Relaxed surfaces of BaNbO3 (Pm-3m)

Miller indices refer to the conventional cell with roughly a = 4.1 Å. A slab's termination, or an adsorbate's site, needn't be the most stable one. Unless it was free, the lattice is the bulk crystal's, which may come from another functional.

A (100) slab (4 Ba, 4 Nb and 12 O atoms), relaxed in r2SCAN with the first 10 atoms held:
20
Lattice="4.1002 0 0 0 4.1002 0 0 0 30.1508" pbc="T T F"
Ba 0 0 12
O 2.05 2.05 12
O 2.05 0 14.05
O 0 2.05 14.05
Nb 2.05 2.05 14.05
Ba 0 0 16.1
O 2.05 2.05 16.1
O 2.05 0 18.151
O 0 2.05 18.151
Nb 2.05 2.05 18.151
O 2.05 2.05 7.949
Ba 0 0 7.98
O 2.05 0 9.938
O 0 2.05 9.938
Nb 2.05 2.05 9.931
O 2.05 2.05 20.2
Ba 0 0 20.277
Nb 2.05 2.05 22.146
O 2.05 0 22.213
O 0 2.05 22.213

A (100) slab (8 Ba, 8 Nb and 24 O atoms), relaxed in r2SCAN:
40
Lattice="4.1002 0 0 0 8.2005 0 0 0 32.2009" pbc="T T F"
O 2.05 6.436 8.009
Ba 0 8.109 8.061
Nb 2.05 6.133 9.83
O 0 2.075 9.923
Nb 2.05 2.163 10.034
O 2.05 4.112 9.98
O 0 6.194 10.004
O 2.05 8.193 10.028
O 2.05 1.949 12.013
Ba 0 4.142 11.961
O 2.05 6.108 12.032
Ba 0 8.169 11.984
O 0 2.028 14.05
Nb 2.05 2.026 14.049
O 2.05 4.071 14.049
Nb 2.05 6.129 14.047
O 0 6.126 14.059
O 2.05 8.164 14.078
O 2.05 2.009 16.102
Ba 0 4.072 16.098
O 2.05 6.11 16.099
Ba 0 8.172 16.103
O 0 2.026 18.142
O 2.05 4.063 18.123
Nb 2.05 2.029 18.154
O 0 6.128 18.151
Nb 2.05 6.126 18.152
O 2.05 8.171 18.152
Ba 0 0.042 20.24
O 2.05 2.008 20.169
Ba 0 4.068 20.217
O 2.05 6.049 20.188
O 2.05 0.011 22.221
O 0 2.094 22.197
O 2.05 4.093 22.173
Nb 2.05 6.263 22.167
O 0 6.175 22.278
Nb 2.05 2.033 22.371
Ba 0 4.009 24.14
O 2.05 2.335 24.192

A (210) slab (12 Ba, 12 Nb and 36 O atoms), relaxed in r2SCAN:
60
Lattice="8.2005 0 0 0 9.1684 0 0 0 26.8021" pbc="T T F"
O 1.992 0.588 7.976
Ba 0.097 5.351 8.027
O 1.889 3.626 8.944
O 6.332 3.413 8.976
O 8.126 8.022 8.968
O 4.128 8.229 9.042
Nb 2.143 8.271 9.013
O 6.097 6.073 9.135
Nb 6.137 7.972 9.129
Ba 4.054 1.961 9.293
Ba 0.079 1.752 9.614
O 2.036 6.346 9.687
O 6.156 0.217 10.507
Nb 6.125 4.475 10.54
Nb 2.082 4.532 10.609
O 4.1 4.494 10.655
O 8.187 4.643 10.673
O 2.016 9.089 10.748
O 2.045 2.735 11.608
O 6.149 2.793 11.635
Ba 0.054 7.291 11.677
Ba 4.06 7.283 11.678
Nb 6.139 0.968 12.436
O 6.126 5.531 12.393
Nb 2.053 0.946 12.535
O 4.1 0.932 12.487
O 8.191 0.94 12.478
O 2.062 5.511 12.482
O 6.151 8.248 13.307
Ba 4.097 3.656 13.414
Ba 8.197 3.678 13.388
O 2.05 8.255 13.496
O 6.162 1.824 14.32
O 0 6.402 14.315
O 4.091 6.394 14.324
Nb 6.153 6.388 14.267
O 2.026 1.803 14.409
Nb 2.039 6.366 14.367
Ba 4.154 0.044 15.126
Ba 8.16 0.052 15.124
O 2.049 4.542 15.167
O 6.145 4.6 15.194
O 4.087 2.691 16.129
O 0 2.841 16.147
O 6.116 7.414 16.054
Nb 6.183 2.803 16.193
Nb 2.025 2.86 16.262
O 2.056 7.118 16.295
O 6.136 0.989 17.115
Ba 4.18 5.583 17.188
Ba 8.154 5.373 17.509
O 1.997 1.262 17.667
Nb 2.037 8.531 17.673
O 2.232 3.922 17.826
Nb 6.243 8.232 17.789
O 0.028 8.274 17.76
O 4.026 8.481 17.834
O 5.989 3.709 17.858
Ba 4.197 1.983 18.775
O 6.092 6.746 18.827

A (310) slab (8 Ba, 8 Nb and 24 O atoms), relaxed in r2SCAN with the first 15 atoms held:
40
Lattice="4.1002 0 0 0 12.9661 0 0 0 25.5246" pbc="T T F"
O 2.05 1.945 11.142
O 2.05 8.428 11.142
O 0 0 11.79
Nb 2.05 0 11.79
Ba 0 6.483 11.79
O 2.05 4.538 12.438
O 2.05 11.021 12.438
Ba 0 2.593 13.086
O 0 9.076 13.086
Nb 2.05 9.076 13.086
O 2.05 0.648 13.735
O 2.05 7.131 13.735
O 0 5.186 14.383
Nb 2.05 5.186 14.383
Ba 0 11.669 14.383
Ba 0 5.179 8.029
O 0 11.684 7.998
Nb 2.05 11.514 8.069
O 2.05 9.636 8.413
O 2.05 3.214 8.602
O 0 7.734 9.138
Ba 0 1.388 9.194
Nb 2.05 7.827 9.168
O 2.05 5.808 9.846
O 2.05 12.396 9.797
O 0 3.908 10.471
Nb 2.05 3.898 10.464
Ba 0 10.318 10.503
O 2.05 3.224 14.898
O 2.05 9.754 15.006
O 0 1.34 15.613
Nb 2.05 1.276 15.792
Ba 0 7.657 16.048
O 2.05 5.69 16.258
O 2.05 12.362 16.276
Nb 2.05 10.346 16.834
O 0 10.45 16.841
Ba 0 3.787 16.929
O 2.05 2.209 17.38
O 2.05 8.688 17.583

A (211) slab (7 Ba, 7 Nb and 21 O atoms), relaxed in r2SCAN:
35
Lattice="5.7986 0 0 0 7.1018 0 0 0 27.5174" pbc="T T F"
O 5.716 7.031 7.496
Ba 5.716 2.282 8.672
O 2.816 2.222 8.909
Nb 5.715 5.884 8.882
O 1.366 4.718 9.467
O 4.266 4.718 9.465
Nb 2.816 3.499 10.311
O 5.716 0.028 10.381
Ba 2.817 0.012 10.481
O 1.356 2.403 11.246
O 4.278 2.404 11.245
O 2.817 4.749 12.04
Nb 5.716 1.214 12.093
Ba 5.716 4.697 12.148
O 1.37 0.001 12.92
O 4.264 0 12.919
Ba 2.817 2.367 13.759
O 5.716 2.367 13.759
Nb 2.817 5.918 13.759
O 1.37 4.734 14.598
O 4.264 4.734 14.598
Ba 5.716 0.037 15.369
Nb 5.716 3.52 15.424
O 2.817 7.087 15.478
O 1.356 2.331 16.271
O 4.278 2.331 16.272
Ba 2.817 4.723 17.036
O 5.716 4.707 17.136
Nb 2.816 1.235 17.206
O 1.366 0.017 18.05
O 4.266 0.016 18.052
O 2.816 2.513 18.608
Nb 5.715 5.952 18.635
Ba 5.716 2.453 18.845
O 5.716 4.806 20.022

A (100) slab (16 Ba, 16 Nb and 48 O atoms), relaxed in r2SCAN:
80
Lattice="5.7986 0 0 0 11.5972 0 0 0 32.2009" pbc="T T F"
O 2.899 0.259 7.992
O 0 2.641 7.992
Ba 0 0.034 8.051
Ba 2.899 2.865 8.051
Nb 0 2.977 9.884
O 1.466 4.33 9.921
O 4.333 4.33 9.921
O 1.433 10.167 9.921
O 4.365 10.167 9.921
Nb 2.899 11.52 9.884
O 1.45 1.45 10.03
O 4.349 1.45 10.03
O 1.45 7.248 10.002
O 4.349 7.248 10.002
Nb 2.899 5.887 10.053
Nb 0 8.61 10.053
Ba 0 0.036 11.993
O 0 2.941 12.015
Ba 2.899 2.863 11.993
O 2.899 5.733 12.007
Ba 0 5.766 11.976
Ba 2.899 8.73 11.976
O 0 8.764 12.007
O 2.899 11.556 12.015
O 1.45 1.45 14.045
O 4.349 1.45 14.045
Nb 0 2.911 14.048
Nb 2.899 5.801 14.044
O 1.45 7.248 14.021
O 4.349 7.248 14.021
Nb 0 8.695 14.044
Nb 2.899 11.586 14.048
O 1.443 4.345 14.07
O 4.356 4.345 14.07
O 1.456 10.152 14.07
O 4.342 10.152 14.07
Ba 0 0.002 16.1
O 2.899 0.016 16.097
O 0 2.883 16.097
Ba 2.899 2.897 16.1
Ba 0 5.801 16.101
O 2.899 5.815 16.104
O 0 8.682 16.104
Ba 2.899 8.696 16.101
O 1.456 4.353 18.131
O 4.342 4.353 18.131
O 1.443 10.143 18.131
O 4.356 10.143 18.131
Nb 2.899 0.002 18.156
O 1.45 1.45 18.18
O 4.349 1.45 18.18
Nb 0 2.897 18.156
Nb 2.899 5.787 18.153
O 1.45 7.248 18.156
O 4.349 7.248 18.156
Nb 0 8.709 18.153
Ba 2.899 2.932 20.225
O 0 2.965 20.194
Ba 0 5.835 20.208
O 2.899 5.757 20.186
O 0 8.739 20.186
Ba 2.899 8.662 20.208
O 2.899 11.531 20.194
Ba 0 11.565 20.225
Nb 2.899 0.088 22.148
Nb 0 2.811 22.148
O 1.45 1.45 22.199
O 4.349 1.45 22.199
O 1.45 7.248 22.171
O 4.349 7.248 22.171
O 1.433 4.368 22.28
O 4.365 4.368 22.28
Nb 2.899 5.721 22.317
Nb 0 8.776 22.317
O 1.466 10.128 22.28
O 4.333 10.128 22.28
Ba 0 5.833 24.15
O 2.899 6.057 24.209
O 0 8.439 24.209
Ba 2.899 8.664 24.15
